Relaxed point defects in Bi2Mg4O9 (P-3c1)

Each is one defect in a periodic cell, named by the atoms that it adds and removes. Nearby atoms may have rearranged, and its site needn't be the most stable one. Unless it was free, the lattice is the bulk crystal's, which may come from another functional.

One O vacancy (Bi16Mg32O71, charge +2), loosely relaxed in r2SCAN:
119
Lattice="10.5746 0 0 5.2873 9.1579 0 0 0 14.2286" pbc="T T T"
Mg 13.197 7.635 0.249
Mg 5.23 3.064 0.26
Mg 7.942 7.614 0.251
Mg 10.624 3.191 0.368
O 8.701 0.171 1.095
O 0.979 1.551 1.066
O 8.757 2.85 1.124
O 3.358 0.147 1.186
O 3.412 2.888 1.172
O 6.031 4.711 1.19
O 11.358 4.794 1.203
O 8.997 6.119 1.156
O 3.718 6.175 1.187
O 6.113 7.458 1.162
O 11.38 7.484 1.175
O 6.276 1.61 1.265
Bi 2.667 4.614 2.03
Bi 7.926 4.566 2
Bi 10.529 9.155 2.029
Bi 15.849 9.151 1.995
Mg 2.634 1.545 2.664
Mg 7.916 1.522 2.71
Mg 5.3 6.112 2.677
Mg 10.573 6.114 2.673
O 1.565 0.013 3.536
O 9.787 1.37 3.534
O 12.426 3.228 3.546
O 9.507 4.567 3.535
O 7.152 5.945 3.549
O 15.065 7.804 3.543
O 4.477 1.362 3.574
O 7.149 3.216 3.552
O 4.227 4.585 3.564
O 12.434 5.955 3.569
O 9.775 7.79 3.564
O 12.136 9.154 3.557
Mg 5.289 3.052 4.455
Mg 10.579 3.059 4.454
Mg 7.925 7.637 4.451
Mg 13.213 7.64 4.46
Bi 5.279 0.002 5.128
Bi 10.574 0.009 5.108
Bi 7.938 4.583 5.114
Bi 13.221 4.588 5.127
O 6.116 1.707 5.932
O 11.402 1.708 5.934
O 3.707 3.016 5.937
O 9.002 3.009 5.922
O 6.045 4.437 5.92
O 11.325 4.443 5.926
O 8.765 6.29 5.921
O 14.055 6.297 5.928
O 6.35 7.598 5.928
O 11.642 7.595 5.932
O 8.672 9.022 5.934
O 13.978 9.03 5.936
Mg 2.648 1.536 6.873
Mg 7.93 1.535 6.868
Mg 5.299 6.099 6.857
Mg 10.579 6.109 6.863
Mg 5.296 3.054 7.341
Mg 10.583 3.069 7.333
Mg 7.942 7.626 7.339
Mg 13.213 7.633 7.336
O 1.909 0.148 8.32
O 7.21 0.137 8.326
O 4.222 1.582 8.305
O 9.507 1.603 8.324
O 1.801 2.868 8.343
O 7.109 2.862 8.311
O 4.558 4.716 8.3
O 9.84 4.712 8.312
O 6.877 6.148 8.303
O 12.161 6.157 8.288
O 4.449 7.437 8.313
O 9.751 7.454 8.303
Bi 10.568 0.006 9.02
Bi 5.297 0.009 9.096
Bi 2.664 4.595 9.092
Bi 7.945 4.569 9.097
Mg 10.588 6.131 9.74
Mg 2.666 1.53 9.778
Mg 7.917 1.534 9.777
Mg 5.3 6.07 9.752
O 11.677 4.655 10.649
O 6.143 7.759 10.608
O 6.07 1.366 10.674
O 11.32 1.366 10.727
O 3.416 3.219 10.684
O 8.732 3.168 10.711
O 6.375 4.56 10.67
O 3.456 5.941 10.681
O 8.757 5.888 10.677
O 11.358 7.806 10.672
O 9.004 9.156 10.665
O 14.316 9.154 10.711
Mg 10.634 3.185 11.397
Mg 8.026 7.572 11.521
Mg 5.278 3.047 11.564
Mg 13.186 7.613 11.555
Bi 5.396 8.962 12.116
Bi 5.285 0.01 12.226
Bi 7.915 4.549 12.234
Bi 2.642 4.57 12.235
O 4.443 1.707 13.047
O 6.847 2.981 13.05
O 12.064 2.98 13.006
O 9.818 4.307 13.036
O 7.101 6.287 13.018
O 12.394 6.291 13.041
O 9.509 7.579 13.028
O 14.795 7.557 13.026
O 7.23 9.006 13.012
O 12.48 9.052 13.041
O 4.53 4.434 13.051
Mg 2.625 1.539 13.99
Mg 5.3 6.077 14.026
Mg 10.575 6.11 13.993
Mg 7.694 1.523 14.141

One O vacancy (Bi16Mg32O71, charge +1, atomic moments summing to 0.8 μB), loosely relaxed in r2SCAN:
119
Lattice="10.5746 0 0 5.2873 9.1579 0 0 0 14.2286" pbc="T T T"
Mg 7.945 7.621 0.232
Mg 13.218 7.609 0.215
Mg 5.238 3.054 0.25
Mg 10.637 3.17 0.349
O 8.701 0.156 1.103
O 0.999 1.545 1.083
O 8.767 2.841 1.123
O 3.376 0.136 1.202
O 3.423 2.874 1.174
O 6.03 4.704 1.188
O 11.355 4.773 1.207
O 9.004 6.12 1.16
O 3.72 6.156 1.197
O 6.114 7.452 1.167
O 11.398 7.467 1.179
O 6.29 1.604 1.263
Bi 2.668 4.597 2.03
Bi 7.93 4.561 1.989
Bi 10.548 9.143 2.027
Bi 15.853 9.146 2.001
Mg 2.643 1.533 2.661
Mg 7.923 1.518 2.703
Mg 5.301 6.106 2.669
Mg 10.579 6.107 2.67
O 1.57 0.008 3.54
O 9.788 1.366 3.536
O 7.151 3.214 3.548
O 12.431 3.219 3.548
O 9.508 4.565 3.531
O 7.156 5.942 3.542
O 15.07 7.797 3.548
O 4.488 1.358 3.573
O 4.23 4.581 3.569
O 12.437 5.947 3.572
O 9.784 7.783 3.569
O 12.145 9.151 3.558
Mg 5.291 3.05 4.456
Mg 10.579 3.056 4.452
Mg 7.929 7.635 4.453
Mg 13.217 7.635 4.461
Bi 5.284 0.004 5.13
Bi 10.577 0.008 5.116
Bi 7.936 4.585 5.107
Bi 13.22 4.585 5.13
O 6.121 1.717 5.923
O 11.408 1.718 5.916
O 3.711 3.012 5.932
O 9.001 3.012 5.913
O 6.045 4.448 5.923
O 11.318 4.447 5.92
O 8.761 6.291 5.925
O 14.055 6.295 5.933
O 6.355 7.589 5.917
O 11.645 7.591 5.928
O 8.674 9.024 5.931
O 13.97 9.028 5.918
Mg 2.641 1.533 6.881
Mg 7.938 1.536 6.871
Mg 5.297 6.115 6.884
Mg 10.577 6.113 6.872
Mg 5.292 3.059 7.345
Mg 10.577 3.059 7.341
Mg 13.227 7.645 7.349
Mg 7.926 7.643 7.352
O 1.883 0.149 8.311
O 7.18 0.151 8.289
O 4.218 1.586 8.297
O 9.505 1.59 8.293
O 1.817 2.893 8.304
O 7.103 2.877 8.303
O 4.567 4.724 8.305
O 9.831 4.717 8.31
O 6.871 6.168 8.322
O 12.161 6.164 8.284
O 4.463 7.461 8.318
O 9.745 7.455 8.296
Bi 5.287 0.013 9.095
Bi 10.56 0.026 9.118
Bi 2.668 4.603 9.091
Bi 7.934 4.582 9.106
Mg 10.58 6.137 9.748
Mg 2.643 1.531 9.768
Mg 7.915 1.529 9.757
Mg 5.3 6.122 9.79
O 11.671 4.653 10.639
O 8.98 0.026 10.667
O 6.064 1.367 10.665
O 11.344 1.415 10.655
O 3.417 3.217 10.678
O 8.726 3.182 10.695
O 6.366 4.571 10.679
O 3.448 5.934 10.675
O 8.734 5.917 10.681
O 6.065 7.825 10.707
O 11.37 7.806 10.66
O 9.003 9.152 10.659
Mg 10.639 3.167 11.372
Mg 13.227 7.629 11.545
Mg 5.278 3.04 11.563
Mg 7.946 7.615 11.552
Bi 2.637 4.567 12.229
Bi 7.926 4.551 12.235
Bi 10.574 9.146 12.217
Bi 5.326 9.106 12.275
O 4.464 1.693 13.049
O 6.859 2.977 13.047
O 12.075 2.966 13.003
O 9.827 4.291 13.028
O 7.112 6.262 13.045
O 12.367 6.268 13.033
O 14.764 7.488 13.013
O 9.53 7.553 13.024
O 7.286 8.985 13.022
O 12.479 9.042 13.042
O 4.525 4.415 13.051
Mg 2.642 1.508 13.975
Mg 5.289 6.082 13.999
Mg 10.575 6.093 13.988
Mg 7.708 1.511 14.128

One Mg vacancy (Bi16Mg31O72, charge -2), loosely relaxed in r2SCAN:
119
Lattice="10.5746 0 0 5.2873 9.1579 0 0 0 14.2286" pbc="T T T"
Mg 5.294 3.055 0.224
Mg 7.927 7.633 0.224
Mg 13.221 7.624 0.224
Mg 10.576 3.051 0.26
O 8.676 0.128 1.137
O 3.485 2.868 1.135
O 8.995 6.159 1.136
O 3.404 0.134 1.163
O 1.066 1.542 1.151
O 6.35 1.564 1.163
O 8.738 2.886 1.151
O 6.048 4.715 1.163
O 11.353 4.727 1.151
O 3.709 6.143 1.163
O 6.114 7.455 1.163
O 11.403 7.456 1.163
Bi 2.67 4.566 2.004
Bi 7.934 4.604 2.01
Bi 15.844 9.142 2.007
Bi 10.577 9.157 2
Mg 2.634 1.522 2.649
Mg 10.585 6.094 2.65
Mg 7.937 1.538 2.65
Mg 5.29 6.104 2.674
O 1.594 0.007 3.546
O 9.744 1.276 3.495
O 4.513 1.372 3.544
O 1.957 3.217 3.495
O 7.145 3.196 3.546
O 9.457 4.66 3.498
O 12.418 5.949 3.546
O 9.777 7.797 3.544
O 12.155 9.142 3.544
O 4.236 4.603 3.555
O 7.115 5.942 3.556
O 4.516 7.767 3.556
Mg 5.294 3.096 4.464
Mg 7.892 7.611 4.464
Mg 13.257 7.603 4.463
Bi 10.576 0.117 5.097
Bi 8.036 4.518 5.096
Bi 13.118 4.517 5.099
Bi 10.575 9.157 5.098
O 6.102 1.696 5.94
O 3.711 3.005 5.931
O 6.102 4.436 5.918
O 14.015 6.234 5.918
O 8.762 6.286 5.931
O 6.326 7.641 5.919
O 11.641 7.604 5.939
O 8.701 9.01 5.941
O 13.969 9.019 5.931
O 11.454 1.589 6.154
O 8.873 3.021 6.153
O 11.404 4.542 6.155
Mg 5.29 6.104 6.796
Mg 2.692 1.506 6.913
Mg 7.894 1.495 6.913
Mg 10.57 6.153 6.913
Mg 10.576 3.051 7.232
Mg 5.291 3.076 7.326
Mg 7.91 7.62 7.327
Mg 13.239 7.615 7.327
O 7.188 0.115 8.321
O 4.24 1.587 8.321
O 9.493 1.584 8.342
O 1.814 2.847 8.342
O 4.53 4.728 8.29
O 9.847 4.724 8.342
O 6.861 6.136 8.291
O 4.475 7.451 8.29
O 9.727 7.455 8.322
O 1.961 0.101 8.382
O 7.041 2.831 8.381
O 12.152 6.224 8.382
Bi 0.021 0.014 9.081
Bi 5.289 0 9.117
Bi 7.937 4.554 9.077
Bi 13.198 4.586 9.079
Mg 5.288 6.104 9.743
Mg 2.649 1.535 9.798
Mg 7.939 1.517 9.798
Mg 10.566 6.103 9.799
O 3.718 0.007 10.681
O 0.789 1.364 10.678
O 6.08 1.357 10.681
O 3.439 3.224 10.669
O 8.72 3.214 10.678
O 6.361 4.584 10.662
O 11.645 4.579 10.678
O 3.435 5.937 10.662
O 8.707 5.942 10.668
O 6.071 7.792 10.662
O 11.356 7.793 10.681
O 14.294 9.147 10.668
Mg 5.293 3.056 11.549
Mg 7.927 7.632 11.549
Mg 13.222 7.625 11.549
Mg 10.576 3.052 11.569
Bi 2.649 4.575 12.222
Bi 7.933 4.581 12.222
Bi 5.286 9.155 12.218
Bi 10.576 9.157 12.229
O 4.457 1.711 13.028
O 9.748 1.708 13.029
O 6.862 3 13.018
O 12.152 3.005 13.028
O 4.55 4.447 13.022
O 9.828 4.441 13.028
O 7.094 6.293 13.023
O 12.389 6.292 13.019
O 9.509 7.58 13.027
O 14.797 7.573 13.022
O 7.189 9.019 13.018
O 12.475 9.021 13.028
Mg 2.641 1.528 13.991
Mg 7.938 1.529 13.991
Mg 5.29 6.104 13.999
Mg 10.577 6.098 13.991

One Bi vacancy (Bi15Mg32O72, charge -1, atomic moments summing to 3.2 μB), loosely relaxed in r2SCAN:
119
Lattice="10.5746 0 0 5.2873 9.1579 0 0 0 14.2286" pbc="T T T"
Mg 5.29 3.057 0.211
Mg 10.561 3.077 0.238
Mg 7.968 7.643 0.234
Mg 13.212 7.605 0.231
O 3.431 0.145 1.158
O 8.42 0.153 1.163
O 6.358 1.565 1.156
O 1.223 1.791 1.171
O 3.462 2.882 1.161
O 8.754 2.894 1.158
O 6.044 4.725 1.171
O 11.342 4.736 1.179
O 3.703 6.14 1.16
O 9.003 6.132 1.183
O 6.241 7.242 1.19
O 11.389 7.445 1.175
Bi 5.313 0.005 2.009
Bi 2.653 4.59 2.017
Bi 7.924 4.572 2.018
Mg 2.608 1.501 2.624
Mg 8.122 1.468 2.682
Mg 10.575 6.102 2.659
Mg 5.253 6.257 2.687
O 4.496 1.369 3.541
O 6.865 0.005 3.565
O 9.816 1.468 3.642
O 1.881 3.219 3.563
O 7.158 3.188 3.553
O 4.231 4.595 3.554
O 9.509 4.587 3.574
O 7.141 5.927 3.573
O 12.42 5.941 3.572
O 9.803 7.783 3.566
O 1.808 0.017 3.707
O 15.013 7.718 3.669
Mg 5.289 3.053 4.431
Mg 10.592 3.045 4.485
Mg 7.957 7.554 4.516
Mg 13.216 7.624 4.489
Bi 10.495 0.004 4.933
Bi 5.301 0.004 5.102
Bi 7.925 4.55 5.116
Bi 2.649 4.568 5.116
O 6.114 1.714 5.926
O 11.39 1.655 5.935
O 3.708 2.988 5.922
O 6.023 4.443 5.923
O 11.331 4.432 5.941
O 6.333 7.644 5.93
O 11.615 7.58 5.941
O 8.684 9.017 5.916
O 8.984 3.032 5.992
O 8.745 6.262 5.953
O 14.005 6.251 5.994
O 13.957 9.014 5.967
Mg 5.287 6.144 6.843
Mg 2.609 1.509 6.853
Mg 7.941 1.507 6.869
Mg 10.567 6.095 6.877
Mg 10.578 3.03 7.34
Mg 5.278 3.053 7.332
Mg 7.893 7.64 7.338
Mg 13.215 7.646 7.345
O 1.906 0.138 8.331
O 7.175 0.139 8.312
O 4.212 1.569 8.286
O 9.5 1.584 8.332
O 1.812 2.868 8.297
O 7.089 2.865 8.303
O 4.54 4.716 8.298
O 9.836 4.712 8.311
O 6.854 6.153 8.296
O 12.137 6.167 8.312
O 4.449 7.44 8.325
O 9.722 7.45 8.294
Bi 10.57 0.001 9.107
Bi 7.928 4.577 9.094
Bi 13.214 4.587 9.093
Bi 10.562 9.156 9.1
Mg 2.638 1.533 9.765
Mg 7.924 1.524 9.774
Mg 5.287 6.106 9.764
Mg 10.568 6.106 9.767
O 3.432 3.222 10.65
O 3.703 0.003 10.669
O 8.999 0.005 10.682
O 0.787 1.362 10.679
O 6.063 1.367 10.655
O 8.719 3.214 10.668
O 6.357 4.579 10.653
O 11.643 4.583 10.655
O 8.715 5.945 10.653
O 14.005 5.951 10.664
O 6.067 7.795 10.679
O 11.352 7.793 10.657
Mg 5.286 3.057 11.541
Mg 10.581 3.055 11.556
Mg 7.924 7.628 11.556
Mg 13.214 7.639 11.555
Bi 5.283 0 12.212
Bi 10.573 0.003 12.243
Bi 7.935 4.582 12.21
Bi 13.219 4.587 12.208
O 4.46 1.719 13.013
O 6.859 3.011 13.015
O 12.158 3.014 13.004
O 4.543 4.442 13.016
O 9.834 4.449 13.019
O 7.107 6.285 13.012
O 12.383 6.294 13.02
O 9.51 7.578 13.021
O 12.463 9.025 13.003
O 9.758 1.713 13.058
O 14.796 7.593 13.058
O 7.179 9.014 13.052
Mg 2.666 1.525 13.951
Mg 7.926 1.55 13.967
Mg 5.283 6.094 13.977
Mg 10.576 6.105 13.993

One interstitial Mg atom (Bi16Mg33O72, charge +2), loosely relaxed in r2SCAN:
121
Lattice="10.5746 0 0 5.2873 9.1579 0 0 0 14.2286" pbc="T T T"
Mg 10.568 3.025 0.214
Mg 7.916 7.629 0.214
Mg 13.227 7.622 0.214
O 3.397 0.141 1.197
O 8.655 0.143 1.192
O 1.091 1.566 1.195
O 6.242 1.656 1.216
O 3.609 2.904 1.213
O 8.738 2.855 1.196
O 6.002 4.561 1.217
O 11.274 4.693 1.199
O 3.716 6.122 1.197
O 9.008 6.183 1.199
O 6.105 7.409 1.191
O 11.431 7.4 1.199
Bi 7.973 4.599 1.969
Bi 13.163 4.585 1.971
Bi 5.282 9.143 1.987
Bi 10.579 9.089 1.972
Mg 5.282 3.038 2.388
Mg 2.618 1.48 2.689
Mg 7.967 1.51 2.685
Mg 5.266 6.128 2.685
Mg 10.57 6.092 2.686
O 6.841 0 3.536
O 9.798 1.35 3.545
O 4.548 1.474 3.525
O 1.873 3.21 3.537
O 7.005 3.183 3.525
O 4.297 4.458 3.524
O 9.478 4.542 3.546
O 7.137 5.906 3.534
O 12.458 5.92 3.545
O 9.775 7.811 3.545
O 15.062 7.792 3.545
O 6.853 9.13 3.546
Mg 10.57 3.023 4.448
Mg 7.914 7.623 4.448
Mg 13.227 7.624 4.448
Mg 5.284 3.037 4.847
Bi 7.929 4.579 5.125
Bi 13.2 4.562 5.123
Bi 5.282 9.142 5.119
Bi 10.583 9.129 5.123
O 11.403 1.702 5.903
O 8.969 2.976 5.887
O 11.297 4.424 5.889
O 8.765 6.293 5.889
O 14.067 6.26 5.888
O 6.355 7.564 5.904
O 11.649 7.552 5.889
O 8.675 9.034 5.887
O 13.954 9.004 5.905
O 6.091 1.652 6.024
O 3.681 3.029 6.023
O 6.076 4.429 6.025
Mg 2.624 1.512 6.905
Mg 7.934 1.498 6.905
Mg 5.291 6.105 6.905
Mg 10.57 6.091 6.869
Mg 10.563 3.033 7.346
Mg 7.924 7.624 7.347
Mg 13.22 7.614 7.346
Mg 5.282 3.039 7.524
O 1.883 0.122 8.288
O 7.189 0.106 8.298
O 4.2 1.549 8.327
O 9.508 1.553 8.289
O 7.114 2.847 8.327
O 1.789 2.854 8.297
O 4.531 4.722 8.326
O 9.82 4.707 8.267
O 12.144 6.134 8.268
O 6.868 6.156 8.298
O 4.455 7.441 8.289
O 9.745 7.434 8.267
Bi 7.936 4.582 9.09
Bi 13.194 4.565 9.09
Bi 5.282 9.144 9.111
Bi 10.579 9.128 9.09
Mg 2.634 1.499 9.78
Mg 7.94 1.516 9.78
Mg 5.272 6.102 9.78
Mg 10.57 6.092 9.762
O 6.074 1.333 10.64
O 3.407 3.207 10.64
O 6.365 4.58 10.641
O 0.786 1.348 10.675
O 8.731 3.218 10.653
O 11.627 4.566 10.663
O 8.719 5.939 10.662
O 13.977 5.937 10.653
O 6.064 7.779 10.675
O 11.362 7.77 10.663
O 8.999 9.121 10.653
O 14.283 9.15 10.675
Mg 5.282 3.041 11.403
Mg 10.574 3.037 11.558
Mg 7.921 7.616 11.558
Mg 13.213 7.624 11.558
Bi 7.942 4.564 12.196
Bi 13.207 4.578 12.196
Bi 5.283 9.145 12.22
Bi 10.561 9.132 12.194
O 4.555 4.471 12.95
O 4.408 1.693 12.953
O 9.756 1.695 13.05
O 6.885 2.954 12.951
O 14.784 7.584 13.049
O 7.169 8.996 13.049
O 12.176 3.019 13.073
O 9.812 4.423 13.055
O 7.104 6.237 13.073
O 12.395 6.269 13.054
O 9.502 7.584 13.054
O 12.428 9.02 13.073
Mg 2.642 1.502 13.967
Mg 7.936 1.522 13.966
Mg 5.271 6.096 13.966
Mg 10.57 6.093 13.961
Mg 5.282 3.04 14.111

One interstitial Mg atom (Bi16Mg33O72, charge +1, atomic moments summing to 0.8 μB), loosely relaxed in r2SCAN:
121
Lattice="10.5746 0 0 5.2873 9.1579 0 0 0 14.2286" pbc="T T T"
Mg 10.564 3.023 0.217
Mg 7.915 7.63 0.217
Mg 13.23 7.62 0.217
O 3.377 0.138 1.19
O 8.645 0.139 1.19
O 1.093 1.576 1.189
O 6.253 1.673 1.206
O 8.748 2.838 1.191
O 3.616 2.885 1.206
O 5.984 4.56 1.207
O 11.248 4.688 1.192
O 3.726 6.138 1.189
O 9.017 6.203 1.191
O 6.111 7.4 1.189
O 11.446 7.379 1.193
Bi 10.578 9.085 1.95
Bi 7.975 4.601 1.955
Bi 13.159 4.589 1.951
Bi 5.284 9.144 1.979
Mg 5.283 3.038 2.389
Mg 2.623 1.481 2.685
Mg 7.963 1.513 2.685
Mg 5.264 6.122 2.685
Mg 10.571 6.091 2.685
O 6.843 -0.001 3.541
O 9.796 1.351 3.549
O 4.548 1.478 3.532
O 1.871 3.207 3.539
O 7.001 3.18 3.531
O 4.299 4.456 3.531
O 9.481 4.544 3.549
O 7.134 5.91 3.54
O 9.777 7.809 3.549
O 15.063 7.791 3.548
O 6.853 9.132 3.548
O 12.456 5.92 3.551
Mg 10.571 3.027 4.451
Mg 7.916 7.623 4.45
Mg 13.225 7.624 4.451
Mg 5.282 3.038 4.852
Bi 7.928 4.578 5.123
Bi 13.2 4.558 5.128
Bi 5.284 9.143 5.124
Bi 10.579 9.137 5.127
O 11.404 1.705 5.91
O 8.971 2.973 5.898
O 11.292 4.426 5.898
O 8.766 6.297 5.898
O 14.07 6.266 5.896
O 6.355 7.562 5.913
O 11.65 7.552 5.901
O 8.668 9.035 5.896
O 13.951 9.006 5.911
O 6.093 1.659 6.037
O 3.683 3.028 6.039
O 6.072 4.429 6.037
Mg 2.625 1.513 6.902
Mg 7.934 1.5 6.902
Mg 5.29 6.104 6.901
Mg 10.569 6.091 6.864
Mg 10.563 3.035 7.339
Mg 7.927 7.625 7.34
Mg 13.22 7.614 7.34
Mg 5.282 3.039 7.517
O 1.887 0.12 8.293
O 7.195 0.106 8.303
O 4.2 1.551 8.332
O 9.509 1.557 8.291
O 1.786 2.85 8.303
O 7.112 2.846 8.333
O 4.536 4.721 8.334
O 9.823 4.707 8.273
O 12.143 6.137 8.271
O 6.867 6.16 8.301
O 4.453 7.438 8.292
O 9.744 7.431 8.273
Bi 7.938 4.584 9.092
Bi 13.192 4.564 9.09
Bi 5.282 9.143 9.105
Bi 10.58 9.127 9.092
Mg 2.634 1.498 9.778
Mg 7.941 1.516 9.778
Mg 5.272 6.103 9.779
Mg 10.57 6.091 9.761
O 6.077 1.336 10.637
O 3.409 3.203 10.638
O 6.361 4.579 10.638
O 0.786 1.347 10.674
O 8.734 3.215 10.651
O 11.624 4.565 10.662
O 8.721 5.943 10.662
O 13.978 5.94 10.651
O 6.066 7.779 10.673
O 11.365 7.768 10.661
O 8.996 9.12 10.652
O 14.283 9.15 10.674
Mg 5.283 3.039 11.404
Mg 10.574 3.036 11.558
Mg 7.921 7.616 11.558
Mg 13.215 7.624 11.558
Bi 7.94 4.565 12.189
Bi 13.207 4.578 12.189
Bi 5.281 9.142 12.222
Bi 10.562 9.133 12.188
O 4.407 1.696 12.945
O 6.884 2.953 12.946
O 4.557 4.47 12.945
O 9.752 1.696 13.043
O 9.814 4.423 13.047
O 12.393 6.271 13.046
O 9.503 7.582 13.049
O 14.785 7.58 13.045
O 7.172 8.998 13.044
O 12.175 3.015 13.068
O 7.102 6.24 13.067
O 12.432 9.02 13.068
Mg 2.645 1.502 13.976
Mg 7.934 1.522 13.976
Mg 5.271 6.093 13.975
Mg 10.571 6.092 13.969
Mg 5.283 3.039 14.114

Bi in place of one Mg atom (Bi17Mg31O72, charge +2, atomic moments summing to 0.9 μB), loosely relaxed in r2SCAN:
120
Lattice="10.5746 0 0 5.2873 9.1579 0 0 0 14.2286" pbc="T T T"
Mg 5.285 3.051 0.233
Mg 7.933 7.629 0.232
Mg 13.218 7.634 0.232
Bi 10.574 3.052 0.286
O 3.4 0.13 1.191
O 8.703 0.157 1.171
O 1.135 1.426 1.181
O 6.345 1.57 1.194
O 3.443 2.879 1.17
O 8.601 2.883 1.18
O 5.992 4.713 1.216
O 11.416 4.847 1.181
O 9.004 6.12 1.17
O 3.73 6.191 1.216
O 6.141 7.412 1.216
O 11.405 7.458 1.191
Bi 5.287 0 2.009
Bi 2.746 4.604 2.057
Bi 7.86 4.653 2.057
Bi 5.258 9.058 2.059
Mg 2.666 1.507 2.702
Mg 7.903 1.516 2.702
Mg 5.288 6.105 2.718
Mg 10.58 6.134 2.702
O 9.794 1.359 3.527
O 12.433 3.224 3.527
O 9.498 4.575 3.527
O 4.508 1.367 3.564
O 7.145 3.232 3.57
O 4.249 4.581 3.602
O 12.446 5.934 3.569
O 7.127 5.967 3.601
O 4.487 7.766 3.602
O 9.781 7.799 3.564
O 6.847 9.149 3.569
O 12.148 9.148 3.564
Mg 5.295 3.044 4.482
Mg 10.575 3.053 4.458
Mg 7.935 7.642 4.481
Mg 13.208 7.629 4.482
Bi 5.287 0 5.13
Bi 0.004 0.006 5.151
Bi 7.935 4.571 5.153
Bi 13.211 4.579 5.153
O 6.116 1.71 5.93
O 11.414 1.726 5.918
O 3.706 3.002 5.931
O 9.008 2.988 5.918
O 6.041 4.438 5.942
O 11.303 4.442 5.918
O 8.766 6.287 5.93
O 14.042 6.286 5.942
O 6.354 7.591 5.942
O 11.642 7.584 5.93
O 8.678 9.02 5.93
O 13.965 9.026 5.931
Mg 2.649 1.524 6.881
Mg 7.927 1.524 6.881
Mg 5.288 6.105 6.877
Mg 10.575 6.111 6.881
Mg 10.575 3.053 7.349
Mg 5.29 3.049 7.358
Mg 7.932 7.635 7.358
Mg 13.214 7.631 7.359
O 1.897 0.144 8.294
O 7.188 0.138 8.301
O 4.219 1.578 8.3
O 9.511 1.577 8.303
O 1.809 2.87 8.303
O 7.106 2.865 8.294
O 4.546 4.715 8.297
O 9.829 4.712 8.303
O 6.863 6.159 8.297
O 12.146 6.15 8.294
O 4.454 7.444 8.297
O 9.743 7.444 8.301
Bi 5.287 0.001 9.088
Bi 2.651 4.584 9.084
Bi 7.924 4.582 9.082
Bi 5.289 9.151 9.083
Mg 2.65 1.524 9.763
Mg 7.926 1.523 9.764
Mg 5.287 6.106 9.758
Mg 10.573 6.112 9.764
O 3.714 0.004 10.66
O 9.01 0.002 10.671
O 0.79 1.348 10.662
O 6.076 1.361 10.66
O 3.426 3.223 10.67
O 8.702 3.221 10.663
O 6.341 4.575 10.653
O 11.656 4.591 10.663
O 8.713 5.934 10.671
O 14.009 5.959 10.653
O 6.087 7.784 10.653
O 11.359 7.794 10.66
Mg 10.574 3.053 11.396
Mg 5.282 3.041 11.547
Mg 7.944 7.634 11.547
Mg 13.211 7.643 11.547
Bi 5.287 0 12.2
Bi 2.676 4.614 12.192
Bi 7.885 4.589 12.195
Bi 5.301 9.113 12.193
O 4.49 1.71 13.032
O 9.686 1.704 12.993
O 6.863 3.016 13.036
O 12.185 2.958 12.992
O 4.537 4.445 13.049
O 9.852 4.495 12.992
O 7.099 6.286 13.048
O 12.398 6.285 13.036
O 9.491 7.612 13.031
O 14.799 7.585 13.049
O 7.174 9.016 13.035
O 12.454 8.993 13.031
Mg 2.737 1.466 13.967
Mg 7.833 1.477 13.969
Mg 5.288 6.106 14.009
Mg 10.58 6.216 13.967
